Relaxed surfaces of Zr6C3O2 (C2/m)

Miller indices refer to the conventional cell with roughly a = 5.8 Å, b = 9.9 Å, c = 5.7 Å, beta = 109.5°. A slab's termination, or an adsorbate's site, needn't be the most stable one. Unless it was free, the lattice is the bulk crystal's, which may come from another functional.

A (131) slab (15 C, 10 O and 30 Zr atoms), relaxed in r2SCAN:
55
Lattice="7.3566 0 0 2.9247 8.8473 0 0 0 24.4546" pbc="T T F"
C 2.954 1.489 7.522
O 5.885 2.977 7.503
C 7.358 7.386 7.492
O 2.94 8.843 7.503
C 1.505 4.444 7.56
Zr 6.72 5.16 7.647
Zr 5.126 0.713 7.697
Zr 0.759 2.234 7.699
Zr 3.631 3.566 7.7
Zr 9.44 6.7 7.699
Zr 5.222 8.211 7.657
Zr 2.893 1.48 9.915
C 0.736 2.213 9.906
Zr 5.936 3.014 9.933
O 3.657 3.712 9.9
Zr 8.797 4.419 9.866
C 6.622 5.162 9.892
O 2.207 6.61 9.904
Zr 7.307 7.332 9.893
C 5.134 8.119 9.892
Zr 2.997 8.845 9.909
Zr 4.461 5.925 9.955
Zr 5.127 8.103 12.141
C 0 0 12.227
O 2.924 1.481 12.23
Zr 8.015 2.136 12.185
C 5.876 2.946 12.233
Zr 6.544 5.165 12.203
C 4.405 5.901 12.221
O 7.357 7.367 12.225
Zr 5.154 0.744 12.314
Zr 3.737 3.682 12.251
Zr 2.266 6.711 12.269
Zr 7.284 0.003 14.546
Zr 5.821 2.922 14.5
Zr 4.346 5.833 14.521
C 9.545 6.634 14.548
Zr 7.388 7.368 14.54
C 5.147 0.728 14.562
Zr 2.975 1.515 14.562
O 8.074 2.238 14.551
C 3.659 3.686 14.563
Zr 1.484 4.428 14.588
O 6.624 5.136 14.555
Zr 5.059 0.637 16.797
Zr 0.841 2.148 16.755
Zr 3.561 3.687 16.808
Zr 6.65 5.281 16.755
Zr 9.523 6.613 16.756
Zr 5.156 8.134 16.758
C 8.777 4.403 16.895
C 7.328 7.358 16.933
O 7.341 0.005 16.951
C 2.923 1.461 16.963
O 4.397 5.87 16.952

A (001) slab (6 C, 4 O and 12 Zr atoms), relaxed in r2SCAN with the first 11 atoms held:
22
Lattice="5.7086 0 0 -2.8476 4.9476 0 0 0 24.3323" pbc="T T F"
C 0 0 10.183
C 2.858 1.649 10.183
C 0.003 3.299 10.183
Zr 1.929 3.337 11.43
Zr 4.713 1.651 11.467
Zr -0.92 4.908 11.467
O 3.799 3.306 12.865
O 0.97 4.942 12.865
Zr 2.904 1.649 14.263
Zr -0.019 3.339 14.263
Zr 2.84 4.911 14.301
O 1.898 0.006 7.791
O -0.941 1.648 7.791
Zr 3.736 0.125 8.827
Zr -1.755 3.301 8.827
Zr 0.886 1.533 8.866
C 4.753 1.652 15.554
C 1.908 3.299 15.554
C -0.939 4.944 15.554
Zr 0.954 1.65 16.755
Zr 3.81 3.295 16.826
Zr 0.955 4.946 16.826

A (10-1) slab (15 C, 10 O and 30 Zr atoms), relaxed in r2SCAN:
55
Lattice="6.5816 0 0 0 9.8837 0 0 0 24.4985" pbc="T T F"
C 1.667 1.644 7.544
O 4.948 1.658 7.523
C 1.667 8.24 7.544
O 4.948 8.226 7.523
C 1.691 4.942 7.555
Zr 0.072 0 7.724
Zr 3.251 0 7.729
Zr 0.094 3.246 7.663
Zr 3.218 3.219 7.722
Zr 0.094 6.637 7.663
Zr 3.218 6.665 7.722
C 0.006 0 9.921
Zr 1.599 1.69 9.937
Zr 4.99 1.681 9.932
O 3.291 3.329 9.922
C 6.578 3.29 9.906
Zr 1.604 4.942 9.868
O 3.291 6.555 9.922
C 6.578 6.594 9.906
Zr 1.599 8.193 9.937
Zr 4.99 8.203 9.932
Zr 5.007 4.942 10.007
Zr 6.515 0 12.145
O 1.636 1.606 12.249
C 4.926 1.648 12.249
Zr 6.518 3.261 12.224
C 4.926 4.942 12.249
Zr 6.518 6.623 12.224
C 4.926 8.236 12.249
O 1.636 8.277 12.249
Zr 3.335 3.261 12.274
Zr 3.335 6.623 12.274
Zr 3.338 0 12.353
Zr 4.846 4.942 14.491
C 3.265 0 14.578
Zr 1.672 1.69 14.561
Zr 4.863 1.681 14.567
C 3.275 3.29 14.593
O 6.562 3.329 14.577
Zr 1.668 4.942 14.63
C 3.275 6.594 14.593
O 6.562 6.555 14.577
Zr 1.672 8.193 14.561
Zr 4.863 8.203 14.567
Zr 0.021 0 16.769
Zr 3.2 0 16.775
Zr 0.053 3.219 16.777
Zr 3.177 3.246 16.836
Zr 3.177 6.637 16.836
Zr 0.053 6.665 16.777
C 1.58 4.942 16.943
C 1.605 1.644 16.954
O 4.905 1.658 16.976
C 1.605 8.24 16.954
O 4.905 8.226 16.976

A (001) slab (12 C, 8 O and 24 Zr atoms), relaxed in r2SCAN:
44
Lattice="5.7152 0 0 0 9.8837 0 0 0 25.7306" pbc="T T F"
O 3.842 6.582 7.78
O 0.984 8.244 7.78
Zr 1.998 6.692 8.788
Zr 4.856 8.133 8.788
Zr 4.757 1.672 8.91
Zr 1.9 3.27 8.91
Zr 4.71 5.009 8.904
Zr 1.852 9.817 8.904
C 0.003 0.015 10.164
C 2.879 1.665 10.171
C 0.022 3.276 10.171
C 2.86 4.927 10.164
C 5.71 6.59 10.172
C 2.853 8.235 10.172
Zr 1.007 4.949 11.429
Zr 3.865 9.877 11.429
Zr 0.945 1.683 11.459
Zr 3.803 3.259 11.459
Zr 3.767 6.643 11.479
Zr 0.909 8.182 11.479
O 4.781 1.635 12.857
O 1.923 3.306 12.857
O 1.889 6.577 12.873
O 4.746 8.248 12.873
Zr 5.662 0.007 14.301
Zr 2.903 1.701 14.251
Zr 0.045 3.24 14.251
Zr 2.805 4.935 14.301
Zr 0.009 6.625 14.272
Zr 2.866 8.201 14.272
C 0.959 1.648 15.558
C 3.817 3.293 15.558
C 0.952 4.957 15.566
C 3.79 6.607 15.56
C 0.932 8.218 15.56
C 3.809 9.869 15.566
Zr 1.96 0.067 16.826
Zr 4.817 4.875 16.826
Zr 1.912 6.614 16.821
Zr 4.77 8.212 16.821
Zr 4.671 1.75 16.943
Zr 1.813 3.192 16.943
O 2.828 1.64 17.95
O 5.685 3.302 17.95

A (130) slab (12 C, 8 O and 24 Zr atoms), relaxed in r2SCAN:
44
Lattice="5.6929 0 0 -2.8267 9.4711 0 0 0 26.2646" pbc="T T F"
O -0.204 5.254 7.768
Zr -0.989 7.103 8.27
Zr 2.799 0.864 8.372
Zr 3.864 4.094 8.377
C 1.968 2.817 8.888
C 2.897 6.025 8.881
C -1.813 9.191 8.891
Zr 1.082 4.806 9.496
Zr 2.076 8.045 9.637
Zr 0.108 1.682 9.652
O 3.812 0.585 10.316
O -0.926 3.749 10.291
Zr 2.83 2.593 11.028
Zr 3.726 5.73 11.083
Zr -0.93 8.937 11.062
C 0.961 1.432 11.724
C 1.903 4.599 11.7
C 2.878 7.752 11.727
Zr 4.805 0.236 12.4
Zr 0.129 3.451 12.409
Zr 1.026 6.582 12.485
O -0.925 5.466 13.116
O 0.009 8.6 13.149
Zr -1.942 7.484 13.78
Zr 1.782 1.144 13.855
Zr 2.798 4.359 13.864
C 0.949 3.163 14.541
C 1.898 6.314 14.538
C -2.819 9.467 14.565
Zr 4.774 2.002 15.237
Zr 0.014 5.129 15.203
Zr 1.05 8.336 15.182
O 3.792 4.01 15.948
O 2.837 0.846 15.973
Zr 1.803 2.913 16.613
Zr 2.701 6.021 16.627
Zr -1.998 9.26 16.769
C -0.057 1.778 17.376
C 0.897 4.875 17.374
C 1.88 8.041 17.384
Zr 3.74 0.5 17.887
Zr -0.888 3.731 17.893
Zr 0.073 6.963 17.995
O -0.712 8.812 18.496

A (130) slab (12 C, 8 O and 24 Zr atoms), relaxed in r2SCAN with the first 17 atoms held:
44
Lattice="5.6929 0 0 -2.8267 9.4711 0 0 0 25.6064" pbc="T T F"
Zr 2.81 2.6 10.969
Zr 3.708 5.736 11.029
Zr -0.972 8.956 11.038
C 0.955 1.437 11.726
C 1.911 4.595 11.727
C 2.866 7.753 11.728
Zr 4.793 0.234 12.416
Zr 0.113 3.454 12.425
Zr 1.011 6.59 12.485
O -0.936 5.448 13.121
O 0.02 8.618 13.144
Zr 1.797 1.141 13.84
Zr 2.81 4.361 13.849
Zr -1.927 7.476 13.779
C 0 0 14.538
C 0.955 3.158 14.539
C 1.911 6.313 14.537
O -0.237 5.276 7.772
O 0.714 8.39 7.8
Zr -0.894 7.175 8.182
Zr 2.813 0.81 8.348
Zr 3.825 4.095 8.324
C 1.923 2.868 8.847
C 2.885 5.999 8.882
C -1.854 9.218 8.875
Zr 1.052 4.792 9.506
Zr 2.082 8.032 9.514
Zr 0.105 1.725 9.65
O 3.784 0.542 10.25
O -0.952 3.782 10.252
Zr 4.772 2.008 15.231
Zr 0.033 5.136 15.219
Zr 1.034 8.318 15.224
O 2.855 0.865 15.923
O 3.793 4.006 15.934
Zr 1.804 2.904 16.624
Zr 2.754 6.043 16.635
Zr -1.978 9.227 16.657
C -0.056 1.734 17.346
C 0.942 4.875 17.4
C 1.896 8.045 17.414
Zr 3.822 0.539 17.863
Zr -0.886 3.727 17.869
Zr 0.151 6.851 18.004

A (31-2) slab (18 C, 12 O and 36 Zr atoms), relaxed in r2SCAN:
66
Lattice="7.3566 0 0 2.232 11.6629 0 0 0 25.3134" pbc="T T F"
Zr 5.025 4.77 7.625
C 4.953 6.94 7.726
Zr 4.986 9.211 8.011
O 4.988 11.551 7.96
C 2.976 4.528 8.219
Zr 2.9 2.11 8.26
Zr 2.945 6.853 8.531
O 2.923 9.194 8.512
C 0.803 2.171 8.803
Zr 2.989 11.556 8.852
Zr 0.852 4.378 9.008
Zr 8.241 9.307 9.413
C 8.151 11.494 9.362
Zr 6.014 2.08 9.566
O 5.909 4.516 9.627
Zr 5.851 6.83 9.813
C 5.969 9.104 9.941
Zr 6.024 11.406 10.074
O 3.703 2.096 10.287
Zr 3.666 4.44 10.436
C 3.716 6.736 10.628
Zr 3.722 9.009 10.783
Zr 1.465 2.102 11.078
C 1.479 4.355 11.195
Zr 1.552 6.623 11.426
O 8.806 8.993 11.529
C 6.612 2.019 11.747
Zr 8.793 11.372 11.67
Zr 6.69 4.325 11.887
O 6.658 6.694 12.058
Zr 6.551 9.032 12.109
C 6.621 11.315 12.323
Zr 4.433 1.897 12.482
Zr 4.39 6.68 12.832
C 4.433 8.925 12.99
Zr 4.504 11.209 13.204
O 2.165 1.884 13.255
Zr 2.133 4.252 13.426
C 2.211 6.558 13.566
Zr 2.262 8.869 13.644
O 2.249 11.247 13.785
Zr 7.271 1.954 13.888
C 7.343 4.222 14.119
Zr 7.358 6.475 14.235
Zr 7.333 11.231 14.53
C 5.106 1.841 14.686
Zr 5.157 4.137 14.877
O 5.12 6.482 15.027
Zr 5.031 8.835 15.239
C 5.086 11.137 15.373
Zr 2.972 1.747 15.501
O 2.914 4.061 15.686
Zr 2.809 6.497 15.748
Zr 2.814 10.933 15.9
C 2.904 8.746 15.952
Zr 7.971 4.199 16.306
C 8.02 6.407 16.511
Zr 8.066 8.685 16.461
Zr 5.878 1.725 16.782
O 8.132 11.046 16.802
C 5.846 4.049 17.094
Zr 5.923 6.467 17.053
Zr 6.069 11.029 17.303
O 6.067 8.689 17.353
C 3.87 1.637 17.587
Zr 3.798 3.807 17.688

A (20-1) slab (24 C, 16 O and 48 Zr atoms), relaxed in r2SCAN:
88
Lattice="7.3566 0 0 -1.4341 14.6431 0 0 0 26.2538" pbc="T T F"
O 3.562 7.97 7.804
O 5.691 10.344 7.795
Zr 4.309 2.744 8.248
Zr 3.692 9.993 8.218
Zr 2.173 0.232 8.38
Zr 6.643 5.101 8.367
Zr 1.59 7.582 8.365
Zr 5.862 12.342 8.382
C 2.23 2.399 8.867
C 4.483 4.834 8.85
C -0.644 7.223 8.871
C 1.508 9.72 8.898
C 3.738 12.221 8.912
C -1.363 14.609 8.89
Zr 4.521 6.974 9.509
Zr -0.615 9.431 9.492
Zr 0.105 2.158 9.601
Zr 1.606 11.894 9.643
Zr 3.812 14.367 9.582
Zr 2.318 4.565 9.66
O 0.03 4.44 10.31
O 2.245 6.891 10.271
O -0.725 11.732 10.274
O 1.502 14.183 10.31
Zr 5.155 4.25 11.045
Zr -0.021 6.685 11.018
Zr -0.74 14.015 11.028
Zr 2.915 1.771 11.05
Zr 2.164 9.103 11.078
Zr 4.431 11.599 11.083
C 0.754 1.562 11.726
C 2.96 3.991 11.729
C 5.178 6.422 11.71
C 0.013 8.866 11.692
C 2.228 11.316 11.707
C 4.438 13.761 11.709
Zr 0.771 3.703 12.398
Zr 3.043 6.204 12.391
Zr 0.035 11.015 12.39
Zr 2.303 13.522 12.396
Zr 5.969 1.264 12.498
Zr 5.251 8.572 12.472
O 3.704 1.15 13.119
O 5.864 3.532 13.119
O 2.983 8.459 13.135
O 5.143 10.841 13.135
Zr 3.596 3.418 13.782
Zr 2.878 10.727 13.756
Zr 1.455 0.976 13.863
Zr 5.804 5.787 13.863
Zr 0.719 8.287 13.856
Zr 5.11 13.111 13.858
C 6.619 0.675 14.547
C 3.67 5.568 14.544
C 5.887 8 14.524
C 0.737 10.429 14.528
C 2.975 12.873 14.544
C 1.477 3.124 14.562
Zr 4.416 0.392 15.17
Zr 6.683 2.888 15.176
Zr 1.511 5.306 15.235
Zr 3.692 7.741 15.209
Zr 5.932 10.219 15.203
Zr 0.796 12.619 15.226
O 1.461 7.55 15.944
O 5.911 12.451 15.944
O 2.216 0.258 15.98
O 6.603 5.099 15.983
Zr 7.241 0.097 16.61
Zr 6.529 7.425 16.594
Zr 4.326 5.017 16.745
Zr 1.386 9.833 16.653
Zr 3.601 12.267 16.672
Zr 2.106 2.56 16.762
C 3.675 14.413 17.342
C -0.017 2.271 17.356
C 2.134 4.768 17.383
C 4.364 7.157 17.404
C -0.739 9.592 17.387
C 1.42 12.024 17.364
Zr -0.099 4.409 17.888
Zr 2.205 6.89 17.887
Zr -0.682 11.759 17.874
Zr 1.551 14.292 17.871
Zr 5.155 1.997 18.036
Zr 4.539 9.246 18.006
O 5.285 4.02 18.45
O 3.156 1.647 18.458

A (13-1) slab (12 C, 8 O and 24 Zr atoms), relaxed in r2SCAN:
44
Lattice="6.5816 0 0 1.6163 8.5593 0 0 0 25.8094" pbc="T T F"
Zr 4.739 0.855 7.734
Zr 2.954 3.623 7.783
Zr 1.334 6.492 7.789
C 4.748 2.759 8.743
C 8.036 8.472 8.748
C 3.064 5.594 8.79
O 6.545 5.664 9.044
O 1.582 2.857 9.07
Zr 6.459 1.801 10.045
Zr 4.765 4.719 10.013
Zr 3.077 7.514 10.114
Zr 3.235 1.903 10.345
Zr 1.555 4.725 10.344
Zr 6.489 7.565 10.322
O 1.59 0.903 11.529
C 4.916 0.953 11.563
C 3.282 3.788 11.561
C 1.595 6.664 11.564
O 4.837 6.653 11.56
Zr 6.502 0.012 12.812
Zr 3.211 5.632 12.821
Zr 3.329 0.029 12.916
Zr 4.868 2.824 12.893
Zr 1.696 2.841 12.997
Zr 6.603 5.78 12.989
C 3.282 1.899 14.247
C 1.638 4.748 14.246
O 4.977 4.759 14.249
C 6.532 7.624 14.249
O 6.607 1.949 14.281
Zr 4.963 0.949 15.464
Zr 3.325 3.847 15.487
Zr 1.678 6.687 15.465
Zr 6.737 3.898 15.696
Zr 1.739 1.052 15.765
Zr 5.05 6.693 15.796
O 1.651 8.555 16.739
O 3.27 5.749 16.766
C 6.75 5.819 17.02
C 3.45 0.094 17.066
C 1.778 2.94 17.062
Zr 1.899 4.92 18.02
Zr 6.861 7.789 18.027
Zr 3.459 1.997 18.075

A (11-1) slab (9 C, 6 O and 18 Zr atoms), relaxed in r2SCAN:
33
Lattice="5.7086 0 0 1.9082 6.2989 0 0 0 27.4797" pbc="T T F"
Zr 5.864 3.313 7.632
O 1.065 1.464 8.227
C 1.854 4.411 8.2
Zr 3.524 5.649 8.763
Zr 2.836 2.562 8.934
C 4.742 3.752 9.446
Zr 6.617 4.795 10.226
Zr 5.711 1.756 10.258
C 1.887 2.857 10.944
O 2.835 5.992 10.864
Zr 3.834 3.947 11.527
Zr 2.83 0.899 11.717
O 5.682 5.133 12.34
C 4.749 1.989 12.368
Zr 5.682 0.04 13.026
Zr 6.618 3.062 13.024
C 1.895 1.115 13.74
Zr 3.816 2.189 14.454
Zr 4.789 5.467 14.455
C 4.749 0.241 15.112
O 5.725 3.395 15.14
Zr 0.96 1.331 15.763
Zr 1.864 4.581 15.953
C 3.811 5.672 16.536
O 2.863 2.536 16.616
Zr 3.787 0.473 17.222
Zr 4.79 3.734 17.254
C 6.665 4.776 18.034
Zr 2.862 5.967 18.546
Zr 2.174 2.88 18.717
O 2.725 0.766 19.253
C 3.844 4.117 19.279
Zr 5.542 5.216 19.848

A (041) slab (15 C, 10 O and 30 Zr atoms), relaxed in r2SCAN:
55
Lattice="5.7152 0 0 -0.949 11.8138 0 0 0 26.4743" pbc="T T F"
Zr 4.509 2.079 7.664
C 2.823 3.29 8.093
Zr -0.069 7.8 8.322
O 3.61 0.368 8.458
Zr 1.005 4.542 8.676
C 3.891 8.902 8.813
Zr 1.851 1.546 9.046
O 4.846 5.967 9.128
Zr 2.206 10.156 9.229
C -0.06 2.757 9.432
Zr 2.939 7.115 9.712
Zr 3.806 3.974 9.966
C 0.998 8.355 10.153
Zr 4.695 0.941 10.484
O 1.868 5.157 10.583
Zr 4.802 9.484 10.787
C 2.826 2.085 11.008
Zr 0.047 6.491 11.174
O 2.889 10.737 11.305
Zr 0.942 3.204 11.519
C 3.826 7.637 11.734
Zr 1.908 0.186 11.999
Zr 1.886 8.816 12.178
C -0.016 1.375 12.517
Zr 2.813 5.811 12.714
O 0.027 10.056 12.873
Zr 3.777 2.534 13.076
C 0.954 6.941 13.237
Zr 3.847 11.347 13.398
O 1.882 3.825 13.601
Zr 4.811 8.07 13.76
C 2.874 0.692 13.957
Zr 0.023 5.065 14.297
Zr 0.95 1.881 14.475
C 3.798 6.244 14.74
Zr 0.966 10.677 14.955
O 4.735 3.144 15.169
Zr 1.861 7.39 15.3
C -0.917 11.796 15.467
Zr 2.821 4.397 15.688
O 0.041 8.724 15.891
Zr 3.878 1.126 15.99
C 0.911 5.526 16.322
Zr 3.818 9.907 16.508
Zr 4.685 6.766 16.762
C 1.968 11.124 17.042
Zr -0.297 3.725 17.245
O 2.777 7.914 17.346
Zr 1.007 0.521 17.428
C 3.733 4.979 17.661
Zr 0.904 9.339 17.799
O 4.963 1.699 18.016
Zr 1.978 6.081 18.153
C 4.801 10.591 18.381
Zr 3.115 11.802 18.81

A (20-1) slab (12 C, 8 O and 24 Zr atoms), relaxed in r2SCAN with the first 17 atoms held:
44
Lattice="7.3566 0 0 0.717 7.3215 0 0 0 25.6099" pbc="T T F"
Zr 0.668 0.606 10.957
Zr 5.858 3.033 11.029
Zr 3.59 5.534 11.029
C 5.878 0.885 11.72
C 3.666 3.325 11.72
C 1.454 5.764 11.72
Zr 3.743 1.115 12.412
Zr 1.475 3.616 12.412
Zr 6.664 6.043 12.483
O 6.597 3.776 13.127
O 4.401 6.197 13.127
Zr 6.539 1.537 13.842
Zr 4.334 3.93 13.771
Zr 2.167 6.358 13.842
C 4.403 1.767 14.534
C 2.188 4.21 14.534
C 7.332 6.649 14.534
O 7.106 4.288 7.781
O 4.96 6.654 7.781
Zr 5.103 4.628 8.171
Zr 7.311 2.276 8.327
Zr 2.978 7.054 8.327
C 0.037 0.034 8.839
C 5.168 2.424 8.878
C 2.917 4.907 8.878
Zr 5.226 0.298 9.491
Zr 0.806 5.172 9.491
Zr 3.026 2.745 9.658
O 2.946 0.412 10.238
O 0.698 2.892 10.238
Zr 2.232 2.024 15.237
Zr 7.372 4.442 15.215
Zr 5.139 6.904 15.215
O 7.349 2.205 15.932
O 2.911 7.099 15.932
Zr 7.988 7.244 16.598
Zr 5.059 2.355 16.66
Zr 2.837 4.806 16.66
C 5.124 0.219 17.395
C 2.872 2.604 17.363
C 0.717 5.078 17.395
Zr 2.965 0.448 17.871
Zr 0.735 2.907 17.871
Zr 5.989 5.431 17.997
